Relaxed structures from a DFT study of the aqueous cleavage of the Nb-N bond of NbO(OH)2-NHNbO(OH)2 (a cluster model of the oxidised surface of a nitride of Nb) by F⁻; 3 further explicit waters

They can include metastable forms and fragments. Learned potentials proposed many of the starting structures.

The reactants' complex (1 F, 11 H, 1 N, 2 Nb and 9 O atoms, charge -1, singlet), relaxed in B3LYP-D4 in a continuum of water:
24
pbc="F F F"
O 0.317 -2.301 0.528
Nb -0.809 -0.893 1.52
O -0.985 -1.602 3.102
O -2.3 -1.412 0.316
N 1.182 0.092 1.318
Nb 1.713 0.97 -0.627
O 3.38 1.431 -0.802
O 0.879 2.583 -0.051
O 0.867 0.798 -2.347
F -1.658 2.605 -0.121
O -1.507 0.868 1.726
O 2.124 -1.215 -0.825
O -1.798 0.54 -1.783
H -1.805 1.34 -1.196
H -2.354 -2.318 -0.024
H 1.903 -0.579 1.604
H -0.13 2.656 -0.058
H -0.112 0.622 -2.267
H -0.13 -3.109 0.235
H -1.589 1.584 1.021
H 1.209 0.849 2.009
H 1.399 -1.786 -0.363
H 2.2 -1.522 -1.742
H -1.997 -0.202 -1.174

The products' complex (1 F, 11 H, 1 N, 2 Nb and 9 O atoms, charge -1, singlet), relaxed in B3LYP-D4 in a continuum of water:
24
pbc="F F F"
O 2.19 -0.307 -0.465
Nb 0.697 -0.821 -1.226
O -0.588 -1.51 0.032
O -0.181 0.903 -1.51
N 1.491 -3.041 -1.061
Nb -0.219 1.707 2.08
O -0.845 -0.177 2.392
O 0.047 2.845 0.445
O -0.135 2.625 3.56
F -2.169 2.011 1.658
O 0.7 -1.3 -3.115
O 1.588 1.065 1.877
O -2.911 1.047 -0.834
H -1.999 0.927 -1.177
H -0.02 1.658 -0.889
H 0.793 -3.718 -1.38
H -0.668 3.463 0.226
H -0.685 -1.07 0.921
H -1.771 -0.284 2.659
H 1.51 -1.475 -3.62
H 2.332 -3.206 -1.622
H 1.725 -3.294 -0.098
H 1.878 0.559 1.08
H -2.76 1.391 0.069

An intermediate (1 F, 11 H, 1 N, 2 Nb and 9 O atoms, charge -1, singlet), relaxed in B3LYP-D4 in a continuum of water:
24
pbc="F F F"
O 2.461 0.623 0.831
Nb 1.65 -0.867 -0.205
O 1.463 -0.078 -1.76
O 0.705 -2.568 -0.534
N -0.064 -0.409 1.074
Nb -1.392 1.434 0.848
O -1.99 1.468 2.487
O -2.467 2.907 0.111
O 0.315 2.342 0.993
F -2.592 0.007 0.124
O 3.334 -1.888 -0.043
O -0.815 1.375 -1.543
O -1.849 -2.027 -1.599
H -2.145 -1.302 -1.015
H 0.55 -3.222 0.165
H -0.696 -1.212 1.112
H -2.361 3.141 -0.824
H 1.181 1.879 0.906
H 2.711 0.514 1.761
H 4.141 -1.399 0.177
H 0.301 -0.301 2.026
H 0.013 0.872 -1.737
H -1.5 0.955 -2.086
H -0.951 -2.244 -1.267

A reactant or product on its own (5 H, 1 N, 2 Nb and 6 O atoms, singlet), relaxed in B3LYP-D4 in a continuum of water:
14
pbc="F F F"
O 1.255 1.457 -1.244
Nb 1.661 0.657 0.233
O 3.178 -0.503 0.009
O 2.022 1.914 1.643
N 0.037 -0.434 0.694
Nb -1.752 -0.74 -0.168
O -1.504 -1.482 -1.926
O -2.615 -1.841 0.848
O -2.686 0.937 -0.311
H 3.634 -0.669 -0.832
H 1.944 2.879 1.566
H 0.176 -0.955 1.574
H -1.819 -2.357 -2.205
H -3.532 1.138 0.121

A reactant or product on its own (4 H, 1 N, 1 Nb and 3 O atoms, singlet), relaxed in B3LYP-D4 in a continuum of water:
9
pbc="F F F"
N -1.428 0.224 0.008
Nb 0.676 -0.494 0.085
O 0.776 -1.6 1.455
O 0.938 -1.415 -1.391
O 1.966 0.944 0.312
H -1.71 0.692 0.877
H -2.089 -0.548 -0.141
H -1.58 0.894 -0.756
H 2.451 1.304 -0.449
